Relaxed structures from a DFT study of the MnP-type NiSi(010) / 12.3 F atoms per nm² / MnP-type NiSi(010) junction

They can include metastable forms and reference structures, such as a clean host or a free molecule. Learned potentials proposed many of the starting structures, and made any amorphous part.

The stack (F7Ni56Si56), relaxed in r2SCAN under constraints:
119
Lattice="7.5598 0 0 0.6485 7.5319 0 0 0 38" pbc="T T F"
Si 1.579 0.156 6.5
Si 6.043 0.783 6.5
Ni 2.607 2.285 6.5
Ni 0.377 3.708 6.5
Si 5.683 3.922 6.5
Si 2.587 4.549 6.5
Ni 6.711 6.051 6.5
Ni 4.481 7.474 6.5
Ni 0 0 8.172
Si 4.123 1.502 8.172
Si 1.027 2.13 8.172
Ni 6.333 2.343 8.172
Ni 4.104 3.766 8.172
Si 0.668 5.268 8.172
Si 5.131 5.896 8.172
Ni 2.878 6.109 8.172
Si 1.579 0.156 9.844
Si 6.043 0.783 9.844
Ni 2.607 2.285 9.844
Ni 0.377 3.708 9.844
Si 5.683 3.922 9.844
Si 2.587 4.549 9.844
Ni 6.711 6.051 9.844
Ni 4.481 7.474 9.844
Ni 7.559 0.004 11.502
Si 4.116 1.51 11.515
Si 1.032 2.132 11.522
Ni 6.331 2.346 11.506
Ni 4.1 3.773 11.522
Si 0.672 5.273 11.51
Si 5.137 5.892 11.513
Ni 2.878 6.112 11.497
Si 1.586 0.126 13.174
Si 6.045 0.777 13.169
Ni 2.603 2.294 13.202
Ni 0.378 3.722 13.174
Si 5.681 3.952 13.18
Si 2.595 4.577 13.196
Ni 6.715 6.049 13.188
Ni 4.485 7.462 13.166
Si 4.174 1.535 14.774
Si 0.946 2.06 14.774
Ni 6.289 2.35 14.837
Si 0.714 5.298 14.849
Ni 8.206 7.526 14.841
Ni 4.115 3.809 14.861
Si 5.114 5.919 14.897
Ni 2.889 6.104 14.926
Ni 2.62 2.237 16.25
Ni 0.432 3.642 16.234
Ni 6.762 6.021 16.334
Ni 3.891 0.053 16.412
Si 1.614 0.192 16.419
Si 6.055 0.742 16.439
Si 5.794 3.988 16.414
Si 2.524 4.432 16.506
F 6.535 1.289 17.893
F 1.76 7.414 17.934
F 5.311 3.696 17.953
F 2.665 4.956 18.009
Si 3.456 1.746 18.163
F 7.212 5.972 18.784
F 4.612 6.178 18.757
F 0.666 3.407 18.974
Ni 3.737 1.374 20.19
Si 4.039 6.719 20.174
Si 7.369 6.512 20.314
Si 7.499 3.188 20.398
Ni 5.254 3.385 20.422
Ni 1.926 7.416 20.419
Ni 6.457 1.19 20.52
Si 4.592 4.992 21.809
Si 1.684 5.711 21.835
Ni 5.625 7.123 21.836
Ni 6.948 4.877 21.852
Si 0.597 1.355 21.966
Si 4.928 1.93 22.034
Ni 1.555 3.45 22.1
Ni 2.78 1.053 22.288
Ni 6.513 1.16 23.589
Si 7.517 3.3 23.64
Ni 3.067 4.939 23.58
Si 7.179 6.406 23.553
Si 4.139 6.951 23.615
Ni 1.805 7.227 23.636
Si 3.102 2.714 23.671
Ni 5.295 3.523 23.66
Ni 2.807 1.085 25.242
Si 0.537 1.298 25.267
Si 5.025 1.917 25.287
Ni 1.561 3.446 25.284
Ni 6.886 4.864 25.288
Si 4.627 5.08 25.288
Si 1.527 5.7 25.279
Ni 5.686 7.184 25.29
Ni 6.517 1.148 26.948
Si 3.081 2.65 26.948
Si 7.544 3.277 26.948
Ni 5.291 3.491 26.948
Ni 3.062 4.914 26.948
Si 7.185 6.416 26.948
Si 4.089 7.043 26.948
Ni 1.835 7.257 26.948
Ni 2.79 1.09 28.62
Si 0.537 1.303 28.62
Si 5 1.931 28.62
Ni 1.564 3.433 28.62
Ni 6.894 4.856 28.62
Si 4.641 5.069 28.62
Si 1.545 5.697 28.62
Ni 5.668 7.199 28.62
Ni 6.517 1.148 30.292
Si 3.081 2.65 30.292
Si 7.544 3.277 30.292
Ni 5.291 3.491 30.292
Ni 3.062 4.914 30.292
Si 7.185 6.416 30.292
Si 4.089 7.043 30.292
Ni 1.835 7.257 30.292

The stack (F7Ni58Si58), relaxed in r2SCAN under constraints:
123
Lattice="7.5598 0 0 0.6485 7.5319 0 0 0 38" pbc="T T F"
Si 1.579 0.156 6.5
Si 6.043 0.783 6.5
Ni 2.607 2.285 6.5
Ni 0.377 3.708 6.5
Si 5.683 3.922 6.5
Si 2.587 4.549 6.5
Ni 6.711 6.051 6.5
Ni 4.481 7.474 6.5
Ni 0 0 8.172
Si 4.123 1.502 8.172
Si 1.027 2.13 8.172
Ni 6.333 2.343 8.172
Ni 4.104 3.766 8.172
Si 0.668 5.268 8.172
Si 5.131 5.896 8.172
Ni 2.878 6.109 8.172
Si 1.579 0.156 9.844
Si 6.043 0.783 9.844
Ni 2.607 2.285 9.844
Ni 0.377 3.708 9.844
Si 5.683 3.922 9.844
Si 2.587 4.549 9.844
Ni 6.711 6.051 9.844
Ni 4.481 7.474 9.844
Ni 0.001 0.001 11.505
Si 4.124 1.508 11.508
Si 1.03 2.119 11.515
Ni 6.329 2.349 11.516
Ni 4.091 3.772 11.506
Si 0.672 5.269 11.504
Si 5.123 5.89 11.504
Ni 2.87 6.108 11.524
Ni 0.372 3.708 13.147
Si 1.565 0.144 13.196
Si 6.05 0.77 13.166
Ni 2.607 2.262 13.186
Si 5.666 3.954 13.18
Si 2.568 4.519 13.193
Ni 6.712 6.05 13.152
Ni 4.481 7.478 13.178
Si 1.014 2.079 14.848
Ni 6.348 2.371 14.763
Si 5.111 5.939 14.821
Ni 2.832 6.094 14.829
Ni 7.556 0.005 14.877
Si 4.186 1.498 14.858
Ni 4.109 3.738 14.85
Si 0.559 5.276 14.881
Si 2.384 4.365 16.291
Ni 2.602 2.156 16.37
Ni 6.615 6.055 16.421
Si 1.72 0.062 16.511
Si 6.091 0.882 16.529
Ni 0.325 3.62 16.464
Ni 3.979 0.071 16.595
Si 5.687 3.664 16.653
Ni 4.252 5.301 16.848
F 1.542 7.11 17.792
Ni 6.486 2.322 18.299
Si 4.521 1.149 18.598
Si 7.757 4.272 18.609
F 3.23 2.231 18.654
F 7.071 5.768 18.718
F 1.74 4.691 19.007
F 0.464 1.241 19.548
F 4.478 4.734 19.535
F 3.134 7.007 19.665
Ni 5.147 0.949 20.862
Si 3.032 0.096 21.043
Si 7.401 0.68 20.967
Si 7.128 3.828 21
Si 3.969 4.397 21.039
Ni 7.113 6.144 21.1
Ni 2.99 2.347 21.159
Ni 1.727 4.637 21.176
Si 5.584 6.862 22.54
Ni 1.485 0.802 22.596
Ni 6.821 2.218 22.588
Si 4.615 2.453 22.591
Si 1.43 3.043 22.618
Ni 5.61 4.588 22.597
Ni 3.409 6.014 22.625
Si 1.158 6.246 22.599
Si 3.032 0.044 24.266
Si 7.48 0.652 24.264
Ni 5.229 0.88 24.26
Ni 2.999 2.304 24.272
Si 7.119 3.805 24.262
Si 4.034 4.415 24.26
Ni 1.771 4.64 24.282
Ni 7.098 6.076 24.265
Ni 1.504 0.816 25.931
Ni 6.834 2.237 25.936
Si 4.581 2.461 25.93
Si 1.477 3.079 25.931
Ni 5.611 4.582 25.934
Ni 3.381 6.007 25.926
Si 1.123 6.225 25.925
Si 5.587 6.848 25.927
Si 3.018 0.036 27.595
Si 7.481 0.664 27.595
Ni 5.228 0.877 27.595
Ni 2.999 2.3 27.595
Si 7.122 3.802 27.595
Si 4.026 4.43 27.595
Ni 1.772 4.643 27.595
Ni 7.103 6.066 27.595
Ni 1.501 0.819 29.267
Ni 6.831 2.242 29.267
Si 4.578 2.456 29.267
Si 1.482 3.083 29.267
Ni 5.605 4.585 29.267
Ni 3.376 6.008 29.267
Si 1.122 6.222 29.267
Si 5.586 6.849 29.267
Si 3.018 0.036 30.939
Si 7.481 0.664 30.939
Ni 5.228 0.877 30.939
Ni 2.999 2.3 30.939
Si 7.122 3.802 30.939
Si 4.026 4.43 30.939
Ni 1.772 4.643 30.939
Ni 7.103 6.066 30.939

The stack (F7Ni55Si55), relaxed in r2SCAN under constraints:
117
Lattice="7.5598 0 0 0.6485 7.5319 0 0 0 38" pbc="T T F"
Si 1.579 0.156 6.5
Si 6.043 0.783 6.5
Ni 2.607 2.285 6.5
Ni 0.377 3.708 6.5
Si 5.683 3.922 6.5
Si 2.587 4.549 6.5
Ni 6.711 6.051 6.5
Ni 4.481 7.474 6.5
Ni 0 0 8.172
Si 4.123 1.502 8.172
Si 1.027 2.13 8.172
Ni 6.333 2.343 8.172
Ni 4.104 3.766 8.172
Si 0.668 5.268 8.172
Si 5.131 5.896 8.172
Ni 2.878 6.109 8.172
Si 1.579 0.156 9.844
Si 6.043 0.783 9.844
Ni 2.607 2.285 9.844
Ni 0.377 3.708 9.844
Si 5.683 3.922 9.844
Si 2.587 4.549 9.844
Ni 6.711 6.051 9.844
Ni 4.481 7.474 9.844
Si 4.113 1.496 11.519
Si 1.024 2.109 11.506
Ni 6.325 2.344 11.528
Ni 4.09 3.773 11.499
Si 0.688 5.263 11.502
Si 5.104 5.904 11.496
Ni 2.868 6.119 11.517
Ni 0.656 7.528 11.498
Si 6.055 0.737 13.135
Ni 2.602 2.274 13.146
Ni 6.717 6.043 13.1
Si 1.594 0.152 13.217
Ni 0.38 3.709 13.154
Si 5.656 3.958 13.175
Si 2.565 4.565 13.204
Ni 4.501 7.462 13.219
Ni 6.372 2.341 14.628
Si 4.209 1.607 14.788
Ni 4.042 3.821 14.793
Si 0.614 5.235 14.827
Si 5.129 5.791 14.824
Ni 0.027 0.03 14.86
Si 1.045 2.202 14.896
Ni 2.799 6.026 15.006
Ni 4.564 7.449 16.175
Ni 2.735 2.245 16.294
Ni 6.753 6.105 16.275
Si 1.692 0.23 16.447
Si 5.983 0.82 16.364
Si 2.885 4.508 16.751
F 6.46 1.683 17.641
F 1.565 4.713 17.687
F 3.983 4.775 17.924
F 1.779 7.486 17.943
F 6.477 5.925 18.884
F 4.398 0.802 19.009
F 2.19 2.362 18.985
Si 5.038 1.222 20.432
Si 6.007 5.508 20.391
Si 1.824 1.792 20.46
Ni 6.031 3.256 20.644
Ni 3.866 4.73 20.575
Si 1.658 5.049 20.642
Ni 7.275 0.991 20.651
Ni 2.547 7.077 20.66
Ni 3.401 1.065 22.042
Ni 7.494 4.823 22.045
Si 4.12 6.34 22.047
Ni 6.248 7.145 22.004
Si 7.576 2.584 22.098
Si 4.393 3.142 22.065
Ni 2.184 3.369 22.104
Si 0.908 6.938 22.11
Ni 7.227 0.986 23.741
Si 4.974 1.196 23.712
Si 1.883 1.807 23.742
Ni 6.005 3.33 23.711
Ni 3.788 4.754 23.725
Si 1.53 4.974 23.716
Si 5.983 5.603 23.706
Ni 2.56 7.088 23.729
Ni 3.403 1.044 25.395
Si 7.522 2.556 25.389
Si 4.433 3.169 25.384
Ni 2.174 3.39 25.382
Ni 7.501 4.818 25.379
Si 4.076 6.312 25.387
Si 0.972 6.936 25.388
Ni 6.276 7.155 25.392
Ni 7.237 0.986 27.051
Si 4.983 1.199 27.051
Si 1.887 1.826 27.051
Ni 6.01 3.329 27.051
Ni 3.781 4.752 27.051
Si 1.527 4.965 27.051
Si 5.991 5.592 27.051
Ni 2.555 7.095 27.051
Ni 3.404 1.043 28.723
Si 7.527 2.546 28.723
Si 4.431 3.173 28.723
Ni 2.177 3.386 28.723
Ni 7.508 4.809 28.723
Si 4.072 6.312 28.723
Si 0.975 6.939 28.723
Ni 6.281 7.152 28.723
Ni 7.237 0.986 30.395
Si 4.983 1.199 30.395
Si 1.887 1.826 30.395
Ni 6.01 3.329 30.395
Ni 3.781 4.752 30.395
Si 1.527 4.965 30.395
Si 5.991 5.592 30.395
Ni 2.555 7.095 30.395

The stack (F7Ni56Si56), relaxed in r2SCAN under constraints:
119
Lattice="7.5598 0 0 0.6485 7.5319 0 0 0 38" pbc="T T F"
Si 1.579 0.156 6.5
Si 6.043 0.783 6.5
Ni 2.607 2.285 6.5
Ni 0.377 3.708 6.5
Si 5.683 3.922 6.5
Si 2.587 4.549 6.5
Ni 6.711 6.051 6.5
Ni 4.481 7.474 6.5
Ni 0 0 8.172
Si 4.123 1.502 8.172
Si 1.027 2.13 8.172
Ni 6.333 2.343 8.172
Ni 4.104 3.766 8.172
Si 0.668 5.268 8.172
Si 5.131 5.896 8.172
Ni 2.878 6.109 8.172
Si 1.579 0.156 9.844
Si 6.043 0.783 9.844
Ni 2.607 2.285 9.844
Ni 0.377 3.708 9.844
Si 5.683 3.922 9.844
Si 2.587 4.549 9.844
Ni 6.711 6.051 9.844
Ni 4.481 7.474 9.844
Ni 7.556 0.008 11.516
Si 4.132 1.502 11.506
Si 1.02 2.125 11.501
Ni 6.327 2.347 11.505
Ni 4.102 3.768 11.5
Si 0.669 5.275 11.504
Si 5.129 5.889 11.506
Ni 2.873 6.112 11.52
Ni 2.613 2.283 13.148
Si 1.584 0.169 13.184
Si 6.028 0.793 13.184
Ni 0.369 3.705 13.152
Si 5.673 3.927 13.185
Si 2.582 4.528 13.16
Ni 6.71 6.052 13.162
Ni 4.49 7.475 13.17
Ni 7.544 0.019 14.832
Si 4.138 1.538 14.847
Si 0.987 2.133 14.809
Si 0.698 5.297 14.813
Si 5.122 5.872 14.842
Ni 2.883 6.085 14.789
Ni 6.302 2.343 14.87
Ni 4.105 3.788 14.876
Si 1.656 0.208 16.308
Ni 2.599 2.24 16.316
Ni 0.427 3.698 16.284
Ni 6.758 6.001 16.306
Ni 4.521 7.446 16.292
Si 5.998 0.721 16.444
Si 5.757 3.973 16.442
Si 2.526 4.506 16.423
F 2.802 5.058 17.927
F 6.329 1.206 17.96
F 5.251 3.758 17.97
F 3.146 2.004 18.746
F 0.699 3.252 18.738
F 7.271 5.8 18.717
F 4.839 7.008 18.744
Si 3.652 2.265 20.272
Si 0.425 2.776 20.271
Si 7.768 6.057 20.252
Si 4.536 6.541 20.273
Ni 0.526 0.542 20.506
Ni 5.882 1.981 20.468
Ni 4.623 4.295 20.457
Ni 2.428 5.768 20.452
Ni 0.752 4.414 21.837
Ni 6.113 5.853 21.835
Si 6.427 0.39 21.907
Ni 4.206 0.642 21.853
Ni 2.006 2.094 21.85
Si 6.165 3.608 21.892
Si 2.986 4.165 21.889
Si 2.724 7.37 21.904
Ni 0.506 0.585 23.53
Ni 5.833 2.01 23.548
Si 3.579 2.231 23.526
Si 0.483 2.856 23.52
Ni 4.613 4.351 23.544
Ni 2.379 5.771 23.547
Si 7.682 5.985 23.524
Si 4.594 6.613 23.527
Si 6.486 0.426 25.194
Ni 4.228 0.646 25.2
Ni 1.998 2.072 25.197
Si 6.13 3.573 25.2
Si 3.028 4.192 25.199
Ni 0.773 4.412 25.201
Ni 6.104 5.837 25.203
Si 2.671 7.339 25.196
Ni 0.505 0.586 26.862
Ni 5.836 2.009 26.862
Si 3.582 2.222 26.862
Si 0.486 2.85 26.862
Ni 4.609 4.352 26.862
Ni 2.38 5.775 26.862
Si 7.686 5.988 26.862
Si 4.59 6.616 26.862
Si 6.486 0.43 28.534
Ni 4.232 0.644 28.534
Ni 2.003 2.067 28.534
Si 6.126 3.569 28.534
Si 3.03 4.196 28.534
Ni 0.776 4.41 28.534
Ni 6.107 5.833 28.534
Si 2.67 7.335 28.534
Ni 0.505 0.586 30.206
Ni 5.836 2.009 30.206
Si 3.582 2.222 30.206
Si 0.486 2.85 30.206
Ni 4.609 4.352 30.206
Ni 2.38 5.775 30.206
Si 7.686 5.988 30.206
Si 4.59 6.616 30.206

The stack (F7Ni56Si56), relaxed in r2SCAN under constraints:
119
Lattice="7.5598 0 0 0.6485 7.5319 0 0 0 38" pbc="T T F"
Si 1.579 0.156 6.5
Si 6.043 0.783 6.5
Ni 2.607 2.285 6.5
Ni 0.377 3.708 6.5
Si 5.683 3.922 6.5
Si 2.587 4.549 6.5
Ni 6.711 6.051 6.5
Ni 4.481 7.474 6.5
Ni 0 0 8.172
Si 4.123 1.502 8.172
Si 1.027 2.13 8.172
Ni 6.333 2.343 8.172
Ni 4.104 3.766 8.172
Si 0.668 5.268 8.172
Si 5.131 5.896 8.172
Ni 2.878 6.109 8.172
Si 1.579 0.156 9.844
Si 6.043 0.783 9.844
Ni 2.607 2.285 9.844
Ni 0.377 3.708 9.844
Si 5.683 3.922 9.844
Si 2.587 4.549 9.844
Ni 6.711 6.051 9.844
Ni 4.481 7.474 9.844
Ni 7.553 0.008 11.51
Si 4.129 1.509 11.502
Si 1.031 2.118 11.506
Ni 6.332 2.343 11.497
Ni 4.1 3.772 11.514
Si 0.666 5.28 11.502
Si 5.132 5.894 11.511
Ni 2.872 6.113 11.512
Ni 0.378 3.697 13.135
Si 1.573 0.178 13.18
Si 6.038 0.801 13.192
Ni 2.607 2.274 13.177
Si 5.7 3.919 13.16
Si 2.58 4.538 13.175
Ni 6.712 6.058 13.177
Ni 4.477 7.482 13.154
Ni 4.121 3.753 14.799
Si 0.703 5.291 14.792
Si 5.069 5.877 14.795
Ni 2.863 6.117 14.825
Ni 0.015 0.036 14.852
Si 4.145 1.505 14.855
Si 0.983 2.128 14.86
Ni 6.305 2.355 14.884
Ni 6.727 6.037 16.181
Ni 2.618 2.211 16.313
Ni 0.417 3.729 16.333
Si 2.532 4.454 16.327
Ni 4.552 7.426 16.34
Si 1.65 0.144 16.448
Si 6.022 0.721 16.45
Si 5.736 4.037 16.421
F 6.435 1.225 17.942
F 5.142 3.894 17.93
F 1.755 7.201 17.914
F 4.445 6.745 18.715
F 3.97 1.785 18.817
F 7.647 3.803 18.8
F 1.69 2.039 18.884
Si 2.895 2.36 19.956
Si 3.85 6.661 20.239
Si 7.295 3.151 20.261
Ni 1.623 7.024 20.348
Ni 6.335 1.052 20.372
Ni 5.054 3.392 20.354
Ni 2.877 4.621 20.473
Si 7.064 6.331 20.451
Ni 2.664 0.905 21.726
Si 0.412 1.118 21.821
Si 4.807 1.776 21.85
Ni 1.38 3.188 21.859
Ni 6.73 4.656 21.926
Si 4.515 4.887 21.893
Si 1.365 5.454 21.879
Ni 5.448 7.04 21.883
Ni 6.336 0.972 23.516
Si 2.908 2.424 23.481
Si 7.377 3.053 23.517
Ni 2.886 4.709 23.508
Si 7.02 6.256 23.51
Si 3.887 6.867 23.521
Ni 1.659 7.075 23.541
Ni 5.119 3.296 23.566
Ni 2.614 0.898 25.193
Si 0.359 1.117 25.181
Si 4.811 1.729 25.194
Ni 1.394 3.232 25.174
Ni 6.723 4.669 25.168
Si 4.459 4.891 25.179
Si 1.373 5.495 25.179
Ni 5.494 7.004 25.174
Ni 6.339 0.959 26.844
Si 2.903 2.461 26.844
Si 7.367 3.088 26.844
Ni 5.113 3.302 26.844
Ni 2.884 4.725 26.844
Si 7.007 6.227 26.844
Si 3.911 6.854 26.844
Ni 1.657 7.068 26.844
Ni 2.612 0.901 28.516
Si 0.359 1.114 28.516
Si 4.822 1.741 28.516
Ni 1.386 3.244 28.516
Ni 6.717 4.667 28.516
Si 4.463 4.88 28.516
Si 1.367 5.507 28.516
Ni 5.49 7.01 28.516
Ni 6.339 0.959 30.188
Si 2.903 2.461 30.188
Si 7.367 3.088 30.188
Ni 5.113 3.302 30.188
Ni 2.884 4.725 30.188
Si 7.007 6.227 30.188
Si 3.911 6.854 30.188
Ni 1.657 7.068 30.188

One of the parted halves (F3Ni28Si28), relaxed in r2SCAN with the first 24 atoms held:
59
Lattice="7.5598 0 0 0.6485 7.5319 0 0 0 38" pbc="T T F"
Si 1.579 0.156 6.5
Si 6.043 0.783 6.5
Ni 2.607 2.285 6.5
Ni 0.377 3.708 6.5
Si 5.683 3.922 6.5
Si 2.587 4.549 6.5
Ni 6.711 6.051 6.5
Ni 4.481 7.474 6.5
Ni 0 0 8.172
Si 4.123 1.502 8.172
Si 1.027 2.13 8.172
Ni 6.333 2.343 8.172
Ni 4.104 3.766 8.172
Si 0.668 5.268 8.172
Si 5.131 5.896 8.172
Ni 2.878 6.109 8.172
Si 1.579 0.156 9.844
Si 6.043 0.783 9.844
Ni 2.607 2.285 9.844
Ni 0.377 3.708 9.844
Si 5.683 3.922 9.844
Si 2.587 4.549 9.844
Ni 6.711 6.051 9.844
Ni 4.481 7.474 9.844
Ni 7.555 0.008 11.5
Si 4.123 1.504 11.51
Si 1.029 2.129 11.513
Ni 6.333 2.345 11.497
Ni 4.1 3.772 11.515
Si 0.669 5.276 11.503
Si 5.126 5.901 11.508
Ni 2.872 6.116 11.509
Si 1.566 0.163 13.184
Si 6.054 0.798 13.186
Ni 2.603 2.282 13.181
Ni 0.382 3.713 13.163
Si 5.702 3.924 13.154
Si 2.586 4.556 13.183
Ni 6.712 6.063 13.158
Ni 4.48 7.482 13.177
Si 4.185 1.538 14.811
Si 0.973 2.086 14.821
Ni 4.125 3.769 14.79
Si 0.699 5.346 14.777
Si 5.085 5.843 14.789
Ni 7.561 0.045 14.887
Ni 6.307 2.352 14.88
Ni 2.864 6.136 14.85
Ni 2.63 2.234 16.223
Ni 0.4 3.722 16.212
Ni 6.712 6.014 16.214
Ni 4.548 7.448 16.226
Si 2.498 4.449 16.296
Si 1.671 0.186 16.494
Si 6 0.719 16.498
Si 5.737 3.99 16.467
F 5.115 3.726 17.923
F 6.371 1.223 17.97
F 1.834 7.322 17.97

One of the parted halves (F4Ni28Si28), relaxed in r2SCAN with the first 24 atoms held:
60
Lattice="7.5598 0 0 0.6485 7.5319 0 0 0 38" pbc="T T F"
Ni 6.551 0.984 26.776
Si 3.115 2.487 26.776
Si 7.579 3.114 26.776
Ni 5.325 3.327 26.776
Ni 3.096 4.75 26.776
Si 7.219 6.253 26.776
Si 4.123 6.88 26.776
Ni 1.869 7.093 26.776
Ni 2.825 0.927 28.448
Si 0.571 1.14 28.448
Si 5.035 1.767 28.448
Ni 1.598 3.27 28.448
Ni 6.929 4.692 28.448
Si 4.675 4.906 28.448
Si 1.579 5.533 28.448
Ni 5.702 7.036 28.448
Ni 6.551 0.984 30.12
Si 3.115 2.487 30.12
Si 7.579 3.114 30.12
Ni 5.325 3.327 30.12
Ni 3.096 4.75 30.12
Si 7.219 6.253 30.12
Si 4.123 6.88 30.12
Ni 1.869 7.093 30.12
F 2.803 2.07 18.683
F 0.459 3.388 18.682
F 6.905 5.836 18.682
F 4.563 7.154 18.683
Si 3.167 2.558 20.158
Si 7.501 3.066 20.156
Si 7.27 6.324 20.157
Si 4.045 6.832 20.158
Ni 6.544 1.032 20.424
Ni 5.276 3.335 20.426
Ni 3.09 4.798 20.425
Ni 1.82 7.101 20.424
Ni 2.85 0.918 21.769
Si 0.632 1.193 21.821
Si 4.974 1.707 21.822
Ni 1.602 3.239 21.768
Ni 6.955 4.684 21.769
Si 4.736 4.959 21.823
Si 1.518 5.473 21.82
Ni 5.707 7.005 21.769
Si 3.115 2.482 23.441
Si 7.582 3.11 23.443
Si 7.221 6.248 23.441
Si 4.126 6.876 23.443
Ni 6.553 0.983 23.452
Ni 5.325 3.323 23.451
Ni 3.097 4.749 23.451
Ni 1.869 7.089 23.451
Ni 2.828 0.923 25.116
Si 0.573 1.139 25.109
Si 5.036 1.764 25.11
Ni 1.602 3.264 25.117
Ni 6.932 4.689 25.116
Si 4.676 4.905 25.109
Si 1.579 5.531 25.111
Ni 5.707 7.031 25.117

One of the parted halves (F4Ni28Si28), relaxed in r2SCAN with the first 24 atoms held:
60
Lattice="7.5598 0 0 0.6485 7.5319 0 0 0 38" pbc="T T F"
Si 1.579 0.156 6.5
Si 6.043 0.783 6.5
Ni 2.607 2.285 6.5
Ni 0.377 3.708 6.5
Si 5.683 3.922 6.5
Si 2.587 4.549 6.5
Ni 6.711 6.051 6.5
Ni 4.481 7.474 6.5
Ni 0 0 8.172
Si 4.123 1.502 8.172
Si 1.027 2.13 8.172
Ni 6.333 2.343 8.172
Ni 4.104 3.766 8.172
Si 0.668 5.268 8.172
Si 5.131 5.896 8.172
Ni 2.878 6.109 8.172
Si 1.579 0.156 9.844
Si 6.043 0.783 9.844
Ni 2.607 2.285 9.844
Ni 0.377 3.708 9.844
Si 5.683 3.922 9.844
Si 2.587 4.549 9.844
Ni 6.711 6.051 9.844
Ni 4.481 7.474 9.844
Ni 7.556 0.005 11.504
Si 4.124 1.505 11.51
Si 1.026 2.13 11.512
Ni 6.331 2.347 11.504
Ni 4.101 3.771 11.504
Si 0.669 5.271 11.51
Si 5.131 5.896 11.511
Ni 2.875 6.113 11.505
Si 1.578 0.159 13.178
Si 6.044 0.788 13.181
Ni 2.608 2.286 13.169
Ni 0.379 3.712 13.17
Si 5.681 3.925 13.178
Si 2.588 4.554 13.181
Ni 6.712 6.052 13.168
Ni 4.483 7.478 13.17
Si 4.185 1.563 14.8
Si 0.969 2.078 14.8
Si 0.73 5.329 14.799
Si 5.074 5.844 14.801
Ni 7.559 0.031 14.853
Ni 6.31 2.351 14.854
Ni 4.103 3.797 14.854
Ni 2.854 6.117 14.854
Ni 2.616 2.237 16.2
Ni 0.429 3.701 16.196
Ni 6.722 6.003 16.2
Ni 4.533 7.467 16.198
Si 1.66 0.202 16.466
Si 5.994 0.712 16.465
Si 5.765 3.969 16.466
Si 2.538 4.477 16.465
F 6.358 1.195 17.942
F 5.248 3.648 17.941
F 2.9 4.96 17.943
F 1.791 7.409 17.94

One of the parted halves (F3Ni28Si28), relaxed in r2SCAN with the first 24 atoms held:
59
Lattice="7.5598 0 0 0.6485 7.5319 0 0 0 38" pbc="T T F"
Ni 6.551 0.984 26.776
Si 3.115 2.487 26.776
Si 7.579 3.114 26.776
Ni 5.325 3.327 26.776
Ni 3.096 4.75 26.776
Si 7.219 6.253 26.776
Si 4.123 6.88 26.776
Ni 1.869 7.093 26.776
Ni 2.825 0.927 28.448
Si 0.571 1.14 28.448
Si 5.035 1.767 28.448
Ni 1.598 3.27 28.448
Ni 6.929 4.692 28.448
Si 4.675 4.906 28.448
Si 1.579 5.533 28.448
Ni 5.702 7.036 28.448
Ni 6.551 0.984 30.12
Si 3.115 2.487 30.12
Si 7.579 3.114 30.12
Ni 5.325 3.327 30.12
Ni 3.096 4.75 30.12
Si 7.219 6.253 30.12
Si 4.123 6.88 30.12
Ni 1.869 7.093 30.12
F 0.48 3.398 18.65
F 6.817 5.89 18.649
F 2.87 1.932 18.699
Si 7.504 3.073 20.122
Si 7.251 6.335 20.128
Si 3.182 2.528 20.156
Si 4.008 6.795 20.327
Ni 6.523 1.047 20.393
Ni 5.282 3.325 20.411
Ni 3.104 4.768 20.409
Ni 1.814 7.114 20.4
Ni 1.598 3.236 21.741
Ni 6.966 4.686 21.734
Ni 2.821 0.943 21.832
Si 0.603 1.194 21.809
Si 4.971 1.717 21.831
Si 4.747 4.926 21.845
Si 1.523 5.476 21.8
Ni 5.722 7.013 21.77
Ni 6.553 0.98 23.446
Si 7.591 3.118 23.437
Si 7.221 6.237 23.434
Si 4.126 6.874 23.44
Ni 1.861 7.086 23.438
Si 3.112 2.504 23.463
Ni 5.334 3.323 23.461
Ni 3.094 4.752 23.457
Ni 2.827 0.922 25.104
Si 0.571 1.14 25.108
Si 5.038 1.759 25.114
Ni 1.6 3.268 25.124
Ni 6.934 4.688 25.12
Si 4.681 4.905 25.115
Si 1.576 5.534 25.109
Ni 5.708 7.028 25.112
